Relaxed point defects in Ag2HgSnTe4 (I-4)

Each is one defect in a periodic cell, named by the atoms that it adds and removes. Nearby atoms may have rearranged, and its site needn't be the most stable one. Unless it was free, the lattice is the bulk crystal's, which may come from another functional.

One Ag vacancy (Ag11Hg6Sn6Te24), relaxed in r2SCAN+rVV10:
47
Lattice="-9.6915 3.2305 -6.3901 -3.2305 9.6915 6.3901 -12.9219 6.461 -25.5602" pbc="T T T"
Ag -22.678 12.773 -28.901
Sn -19.389 9.633 -28.784
Te -17.756 8.04 -27.167
Te -20.969 11.328 -27.187
Ag -19.397 12.921 -25.555
Hg -16.033 9.628 -25.452
Hg -22.715 16.174 -25.453
Te -14.39 7.782 -24.142
Te -24.362 18.023 -24.141
Te -17.773 11.32 -23.967
Te -20.946 14.543 -23.922
Sn -16.15 12.918 -22.33
Ag -19.245 16.059 -22.252
Te -14.491 11.225 -20.829
Te -17.472 14.667 -20.612
Hg -19.317 13.055 -19.264
Hg -12.947 6.47 -19.178
Ag -16.116 9.736 -19.159
Te -17.736 11.319 -17.573
Te -14.602 8.087 -17.516
Ag -16.064 13.049 -16.097
Ag -9.697 6.464 -15.972
Sn -12.92 9.7 -15.971
Sn -19.362 16.18 -16.006
Te -8.024 4.896 -14.377
Te -11.311 8.078 -14.358
Te -14.554 11.358 -14.422
Te -17.8 14.489 -14.403
Ag -12.931 6.453 -12.791
Ag -12.923 12.919 -12.809
Te -11.338 4.881 -11.155
Te -11.346 11.329 -11.173
Te -14.513 14.508 -11.179
Sn -9.644 6.462 -9.568
Ag -12.946 9.698 -9.581
Sn -16.186 12.924 -9.585
Ag -6.582 3.317 -9.459
Te -11.297 8.104 -8.002
Te -14.566 11.296 -7.979
Te -8.351 4.711 -7.831
Hg -6.495 6.353 -6.534
Ag -9.676 9.651 -6.382
Hg -12.896 12.931 -6.353
Te -4.826 4.827 -4.791
Te -8.079 8.048 -4.803
Te -11.243 11.268 -4.765
Te -8.09 11.331 -1.591
